Relaxed crystal structures

CsCdAuS2 (Cmme), relaxed in HSE06:
{"group": "Cmme", "cell": {"a": 6.772, "b": 14.206, "c": 6.154}, "sites": [["Cs", "4g", 0, 0.25, 0.2672], ["Cd", "4a", 0.25, 0, 0], ["Au", "4d", 0, 0, 0.5], ["S", "8m", 0, 0.1042, 0.7903]]}

CsCd4As3 (R-3m), relaxed in HSE06:
{"group": "R-3m", "cell": {"a": 4.525, "c": 38.584}, "sites": [["Cs", "3b", 0, 0, 0.5], ["As", "3a", 0, 0, 0], ["As", "6c", 0, 0, 0.2348], ["Cd", "6c", 0, 0, 0.0838], ["Cd", "6c", 0, 0, 0.3037]]}

CsLiCdS2 (I-4m2), relaxed in HSE06:
{"group": "I-4m2", "cell": {"a": 4.264, "c": 14.364}, "sites": [["Cs", "2a", 0, 0, 0], ["Cd", "2c", 0, 0.5, 0.25], ["Li", "2d", 0, 0.5, 0.75], ["S", "4e", 0, 0, 0.3472]]}

CsLiCd3S4 (R3m), relaxed in HSE06:
{"group": "R3m", "cell": {"a": 4.198, "c": 45.706}, "sites": [["Cs", "3a", 0, 0, 0.6111], ["Li", "3a", 0, 0, 0.8804], ["Cd", "3a", 0, 0, 0.354], ["Cd", "3a", 0, 0, 0.7607], ["Cd", "3a", 0, 0, 0.1686], ["S", "3a", 0, 0, 0.0008], ["S", "3a", 0, 0, 0.4099], ["S", "3a", 0, 0, 0.817], ["S", "3a", 0, 0, 0.2235]]}

CsLiCd2S3 (Pmm2), relaxed in HSE06:
{"group": "Pmm2", "cell": {"a": 4.213, "b": 4.252, "c": 10.291}, "sites": [["Cs", "1d", 0.5, 0.5, 0], ["S", "1a", 0, 0, 0.24], ["Li", "1c", 0.5, 0, 0.3566], ["Cd", "1b", 0, 0.5, 0.3763], ["S", "1d", 0.5, 0.5, 0.5126], ["Cd", "1c", 0.5, 0, 0.6804], ["S", "1a", 0, 0, 0.807]]}

CsLi3Cd2S4 (I-4m2), relaxed in HSE06:
{"group": "I-4m2", "cell": {"a": 4.229, "c": 25.815}, "sites": [["Cs", "2a", 0, 0, 0], ["Li", "2c", 0, 0.5, 0.25], ["Li", "4f", 0, 0.5, 0.1354], ["Cd", "4f", 0, 0.5, 0.8576], ["S", "4e", 0, 0, 0.1951], ["S", "4e", 0, 0, 0.4143]]}

CsNaCd2S3 (R3m), relaxed in HSE06:
{"group": "R3m", "cell": {"a": 4.358, "c": 35.181}, "sites": [["Cs", "3a", 0, 0, 0.2635], ["Na", "3a", 0, 0, 0.8455], ["Cd", "3a", 0, 0, 0.6929], ["Cd", "3a", 0, 0, 0.4553], ["S", "3a", 0, 0, 0.0033], ["S", "3a", 0, 0, 0.7659], ["S", "3a", 0, 0, 0.528]]}

CsCd4S4Br (P3m1), relaxed in HSE06:
{"group": "P3m1", "cell": {"a": 4.207, "c": 18.621}, "sites": [["S", "1a", 0, 0, 0], ["Cd", "1b", "1/3", "2/3", 0.0489], ["S", "1b", "1/3", "2/3", 0.1858], ["Cd", "1c", "2/3", "1/3", 0.229], ["S", "1c", "2/3", "1/3", 0.3666], ["Cd", "1a", 0, 0, 0.41], ["S", "1a", 0, 0, 0.5476], ["Cd", "1b", "1/3", "2/3", 0.5898], ["Br", "1b", "1/3", "2/3", 0.7317], ["Cs", "1c", "2/3", "1/3", 0.8631]]}

CsCu3Cd2S4 (I-4m2), relaxed in HSE06:
{"group": "I-4m2", "cell": {"a": 4.202, "c": 24.934}, "sites": [["Cs", "2a", 0, 0, 0], ["Cu", "2c", 0, 0.5, 0.25], ["Cu", "4f", 0, 0.5, 0.1315], ["Cd", "4f", 0, 0.5, 0.8495], ["S", "4e", 0, 0, 0.2043], ["S", "4e", 0, 0, 0.412]]}
